Relaxed structures from a DFT study of CHNCHC adsorbed on Co/Si-terminated CoSi(100)

They can include metastable forms and reference structures, such as a clean host or a free molecule. Learned potentials proposed many of the starting structures, and made any amorphous part.

A slab (C3Co48H2NSi48), relaxed in rev-vdW-DF2 with the first 48 atoms held:
102
Lattice="12.4992 0 0 -3.1248 9.3744 0 0 0 22.5" pbc="T T F"
Co 0 2.219 6
Co 6.25 2.219 6
Co 3.125 5.344 6
Co 9.374 5.344 6
Co 0 8.469 6
Co 6.25 8.469 6
Si 0.983 0 6.055
Si 7.232 0 6.055
Si 4.107 3.125 6.055
Si 10.357 3.125 6.055
Si 0.983 6.25 6.055
Si 7.232 6.25 6.055
Si 4.687 0.58 6.874
Si 10.937 0.58 6.874
Co 2.468 1.562 6.929
Co 8.718 1.562 6.929
Si 1.562 3.704 6.874
Si 7.812 3.704 6.874
Co -0.657 4.687 6.929
Co 5.593 4.687 6.929
Si -1.562 6.829 6.874
Si 4.687 6.829 6.874
Co 2.468 7.812 6.929
Co 8.718 7.812 6.929
Co 4.687 2.468 8.21
Co 10.937 2.468 8.21
Co 1.562 5.593 8.21
Co 7.812 5.593 8.21
Co -1.562 8.718 8.21
Co 4.687 8.718 8.21
Si 0.58 1.562 8.264
Si 6.829 1.562 8.264
Si 3.704 4.687 8.264
Si 9.954 4.687 8.264
Si 0.58 7.812 8.264
Si 6.829 7.812 8.264
Co 5.344 0 9.139
Co 11.594 0 9.139
Si 3.125 0.983 9.084
Si 9.374 0.983 9.084
Co 2.219 3.125 9.139
Co 8.469 3.125 9.139
Si 0 4.107 9.084
Si 6.25 4.107 9.084
Co -0.906 6.25 9.139
Co 5.344 6.25 9.139
Si 3.125 7.232 9.084
Si 9.374 7.232 9.084
Co 0.012 2.216 10.428
Co 3.135 5.344 10.427
Co 9.379 5.334 10.42
Co 0.008 8.468 10.415
Co 6.272 8.468 10.412
Si 0.986 0.012 10.495
Co 6.251 2.207 10.452
Si 4.11 3.124 10.527
Si 10.355 3.124 10.49
Si 0.981 6.247 10.488
Si 7.24 6.255 10.474
Si 4.117 9.359 10.452
Si 4.68 0.551 11.338
Si 10.944 0.58 11.299
Co 2.499 1.541 11.332
Co 8.737 1.541 11.293
Si 1.562 3.703 11.292
Si 7.796 3.699 11.335
Co -0.653 4.662 11.305
Co 5.606 4.684 11.32
Si -1.571 6.815 11.293
Si 4.689 6.824 11.279
Co 2.475 7.798 11.328
Co 8.739 7.798 11.297
Co 10.966 2.491 12.617
Co 1.602 5.614 12.605
Co 7.895 5.662 12.596
Co -1.519 8.74 12.604
Co 4.735 8.725 12.575
Si 6.895 1.417 12.708
Co 4.723 2.405 12.685
Si 9.965 4.645 12.839
Si 0.581 7.768 12.778
Si 6.874 7.842 12.826
Si 0.595 1.579 12.863
Si 3.753 4.702 12.869
Co 2.193 3.129 13.386
Co -0.937 6.191 13.4
Co 5.308 6.325 13.416
Co 8.47 9.339 13.401
Si 9.473 0.934 13.48
Co 8.443 3.052 13.466
Si 0.084 4.083 13.463
Si 3.211 7.151 13.484
Si 9.472 7.214 13.467
Co 2.26 9.187 13.5
Si 3.015 0.985 13.594
Si 6.366 4.433 13.575
C 6.376 2.677 14.066
C 4.062 0.201 14.973
C 5.428 2.137 14.967
N 5.275 0.793 15.18
H 4.85 2.796 15.63
H 0.646 8.715 15.585

A slab (C3Co48H2NSi48), relaxed in rev-vdW-DF2 with the first 48 atoms held:
102
Lattice="12.4992 0 0 -3.1248 9.3744 0 0 0 22.5" pbc="T T F"
Co 0 2.219 6
Co 6.25 2.219 6
Co 3.125 5.344 6
Co 9.374 5.344 6
Co 0 8.469 6
Co 6.25 8.469 6
Si 0.983 0 6.055
Si 7.232 0 6.055
Si 4.107 3.125 6.055
Si 10.357 3.125 6.055
Si 0.983 6.25 6.055
Si 7.232 6.25 6.055
Si 4.687 0.58 6.874
Si 10.937 0.58 6.874
Co 2.468 1.562 6.929
Co 8.718 1.562 6.929
Si 1.562 3.704 6.874
Si 7.812 3.704 6.874
Co -0.657 4.687 6.929
Co 5.593 4.687 6.929
Si -1.562 6.829 6.874
Si 4.687 6.829 6.874
Co 2.468 7.812 6.929
Co 8.718 7.812 6.929
Co 4.687 2.468 8.21
Co 10.937 2.468 8.21
Co 1.562 5.593 8.21
Co 7.812 5.593 8.21
Co -1.562 8.718 8.21
Co 4.687 8.718 8.21
Si 0.58 1.562 8.264
Si 6.829 1.562 8.264
Si 3.704 4.687 8.264
Si 9.954 4.687 8.264
Si 0.58 7.812 8.264
Si 6.829 7.812 8.264
Co 5.344 0 9.139
Co 11.594 0 9.139
Si 3.125 0.983 9.084
Si 9.374 0.983 9.084
Co 2.219 3.125 9.139
Co 8.469 3.125 9.139
Si 0 4.107 9.084
Si 6.25 4.107 9.084
Co -0.906 6.25 9.139
Co 5.344 6.25 9.139
Si 3.125 7.232 9.084
Si 9.374 7.232 9.084
Co 0.009 2.216 10.43
Co 6.261 2.213 10.439
Co 3.136 5.34 10.43
Co 9.38 5.338 10.424
Co 0.006 8.464 10.42
Co 6.266 8.466 10.415
Si 0.985 0.004 10.498
Si 4.116 3.128 10.522
Si 10.353 3.125 10.491
Si 0.98 6.244 10.494
Si 7.237 6.255 10.477
Si 4.115 9.358 10.458
Si 4.692 0.565 11.3
Si 10.943 0.578 11.301
Co 2.5 1.541 11.309
Co 8.736 1.537 11.298
Si 1.568 3.692 11.306
Si 7.795 3.7 11.334
Co -0.649 4.657 11.31
Co 5.603 4.683 11.332
Si -1.562 6.818 11.303
Si 4.677 6.829 11.285
Co 2.467 7.803 11.303
Co 8.739 7.795 11.303
Co 10.958 2.492 12.618
Co 1.598 5.602 12.613
Co 7.881 5.664 12.599
Co -1.506 8.743 12.624
Co 4.724 8.739 12.589
Si 6.856 1.422 12.706
Co 4.771 2.424 12.671
Si 0.603 1.565 12.843
Si 9.954 4.646 12.832
Si 0.604 7.766 12.844
Si 6.863 7.844 12.826
Si 3.747 4.689 12.894
Co 8.427 3.04 13.448
Co 2.217 3.075 13.417
Co -0.931 6.183 13.402
Co 5.287 6.337 13.423
Co 8.471 9.337 13.4
Si 3.184 0.944 13.46
Si 9.467 0.935 13.488
Si 0.092 4.061 13.467
Si 3.177 7.175 13.475
Si 9.474 7.21 13.474
Co 2.2 9.219 13.53
Si 6.326 4.417 13.562
C 6.377 2.688 14.127
C 5.105 0.227 15.321
C 6.436 2.191 15.476
N 5.802 1.144 15.956
H 1.235 9.091 15.953
H 7.077 2.725 16.19

A slab (C3Co48H2NSi48), relaxed in rev-vdW-DF2 with the first 48 atoms held:
102
Lattice="12.4992 0 0 -3.1248 9.3744 0 0 0 22.5" pbc="T T F"
Co 0 2.219 6
Co 6.25 2.219 6
Co 3.125 5.344 6
Co 9.374 5.344 6
Co 0 8.469 6
Co 6.25 8.469 6
Si 0.983 0 6.055
Si 7.232 0 6.055
Si 4.107 3.125 6.055
Si 10.357 3.125 6.055
Si 0.983 6.25 6.055
Si 7.232 6.25 6.055
Si 4.687 0.58 6.874
Si 10.937 0.58 6.874
Co 2.468 1.562 6.929
Co 8.718 1.562 6.929
Si 1.562 3.704 6.874
Si 7.812 3.704 6.874
Co -0.657 4.687 6.929
Co 5.593 4.687 6.929
Si -1.562 6.829 6.874
Si 4.687 6.829 6.874
Co 2.468 7.812 6.929
Co 8.718 7.812 6.929
Co 4.687 2.468 8.21
Co 10.937 2.468 8.21
Co 1.562 5.593 8.21
Co 7.812 5.593 8.21
Co -1.562 8.718 8.21
Co 4.687 8.718 8.21
Si 0.58 1.562 8.264
Si 6.829 1.562 8.264
Si 3.704 4.687 8.264
Si 9.954 4.687 8.264
Si 0.58 7.812 8.264
Si 6.829 7.812 8.264
Co 5.344 0 9.139
Co 11.594 0 9.139
Si 3.125 0.983 9.084
Si 9.374 0.983 9.084
Co 2.219 3.125 9.139
Co 8.469 3.125 9.139
Si 0 4.107 9.084
Si 6.25 4.107 9.084
Co -0.906 6.25 9.139
Co 5.344 6.25 9.139
Si 3.125 7.232 9.084
Si 9.374 7.232 9.084
Co 0.01 2.214 10.429
Co 6.271 2.215 10.438
Co 3.138 5.33 10.419
Co 9.381 5.341 10.426
Co 0.006 8.47 10.418
Co 6.271 8.47 10.417
Si 0.989 0.008 10.509
Si 4.113 3.125 10.504
Si 10.355 3.126 10.493
Si 0.979 6.243 10.483
Si 7.239 6.256 10.481
Si 4.116 9.361 10.461
Si 4.685 0.542 11.328
Si 10.942 0.581 11.305
Co 2.497 1.539 11.336
Co 8.737 1.544 11.303
Si 1.567 3.697 11.293
Si 7.798 3.701 11.338
Co -0.654 4.663 11.309
Co 5.607 4.687 11.319
Si -1.562 6.828 11.305
Si 4.678 6.829 11.28
Co 2.48 7.782 11.274
Co 8.742 7.798 11.306
Co 4.741 2.435 12.596
Co 10.961 2.496 12.622
Co 1.601 5.615 12.592
Co 7.877 5.658 12.605
Co 4.73 8.737 12.589
Co -1.488 8.757 12.64
Si 6.869 1.428 12.72
Si 9.957 4.653 12.846
Si 0.608 7.781 12.812
Si 6.867 7.84 12.831
Si 0.607 1.568 12.853
Si 3.745 4.698 12.864
Co 2.209 3.112 13.387
Co -0.928 6.192 13.403
Co 5.297 6.317 13.411
Co 8.47 9.341 13.408
Si 9.463 0.945 13.492
Co 8.416 3.064 13.465
Si 0.094 4.076 13.46
Si 6.314 4.371 13.549
Si 3.189 7.174 13.47
Si 9.481 7.219 13.471
Co 2.228 9.223 13.463
Si 3.182 1.003 13.623
C 6.303 2.613 14.103
C 4.341 0.406 15.06
C 5.88 2.233 15.449
H 0.792 8.947 15.64
N 5.099 1.263 15.816
H 6.225 2.879 16.269

A slab (C3Co48H2NSi48), relaxed in rev-vdW-DF2 with the first 48 atoms held:
102
Lattice="12.4992 0 0 -3.1248 9.3744 0 0 0 22.5" pbc="T T F"
Co 0 2.219 6
Co 6.25 2.219 6
Co 3.125 5.344 6
Co 9.374 5.344 6
Co 0 8.469 6
Co 6.25 8.469 6
Si 0.983 0 6.055
Si 7.232 0 6.055
Si 4.107 3.125 6.055
Si 10.357 3.125 6.055
Si 0.983 6.25 6.055
Si 7.232 6.25 6.055
Si 4.687 0.58 6.874
Si 10.937 0.58 6.874
Co 2.468 1.562 6.929
Co 8.718 1.562 6.929
Si 1.562 3.704 6.874
Si 7.812 3.704 6.874
Co -0.657 4.687 6.929
Co 5.593 4.687 6.929
Si -1.562 6.829 6.874
Si 4.687 6.829 6.874
Co 2.468 7.812 6.929
Co 8.718 7.812 6.929
Co 4.687 2.468 8.21
Co 10.937 2.468 8.21
Co 1.562 5.593 8.21
Co 7.812 5.593 8.21
Co -1.562 8.718 8.21
Co 4.687 8.718 8.21
Si 0.58 1.562 8.264
Si 6.829 1.562 8.264
Si 3.704 4.687 8.264
Si 9.954 4.687 8.264
Si 0.58 7.812 8.264
Si 6.829 7.812 8.264
Co 5.344 0 9.139
Co 11.594 0 9.139
Si 3.125 0.983 9.084
Si 9.374 0.983 9.084
Co 2.219 3.125 9.139
Co 8.469 3.125 9.139
Si 0 4.107 9.084
Si 6.25 4.107 9.084
Co -0.906 6.25 9.139
Co 5.344 6.25 9.139
Si 3.125 7.232 9.084
Si 9.374 7.232 9.084
Co 0.005 2.216 10.42
Co 6.26 2.22 10.42
Co 9.398 5.344 10.423
Co 3.146 5.357 10.425
Co 0.014 8.457 10.428
Co 6.233 8.454 10.444
Si 4.108 3.136 10.466
Si 10.361 3.127 10.492
Si 0.989 6.256 10.499
Si 7.233 6.254 10.488
Si -2.145 9.369 10.489
Si 4.098 9.355 10.525
Si 4.666 0.577 11.274
Si 10.936 0.567 11.295
Co 2.465 1.545 11.29
Co 8.736 1.52 11.314
Si 1.561 3.694 11.298
Si 7.839 3.699 11.28
Co -0.63 4.67 11.312
Co 5.609 4.681 11.315
Si -1.55 6.823 11.305
Si 4.713 6.841 11.338
Co 8.727 7.784 11.306
Co 2.492 7.791 11.388
Co 4.713 2.494 12.571
Co 10.986 2.489 12.609
Co 1.61 5.594 12.621
Co 7.875 5.597 12.586
Co -1.517 8.747 12.607
Si 0.605 1.546 12.848
Si 6.848 1.632 12.762
Si 3.763 4.594 12.812
Si 10.002 4.679 12.848
Si 0.614 7.832 12.844
Co 4.647 8.744 12.772
Si 6.856 7.772 12.857
Co 2.186 3.082 13.416
Co 8.485 3.068 13.389
Co -0.906 6.213 13.413
Co 8.449 9.317 13.396
Co 5.301 0.166 13.458
Si 9.489 0.945 13.467
Si 3.164 0.995 13.482
Si 6.384 4.024 13.455
Si 0.078 4.077 13.482
Co 5.445 6.094 13.502
Si 3.229 6.875 13.518
Si 9.471 7.196 13.468
C 3.358 8.453 14.413
C 5.372 6.572 15.328
C 4.408 8.706 15.324
H 7.725 0.341 15.711
N 5.097 7.694 15.897
H 5.633 5.754 16.022
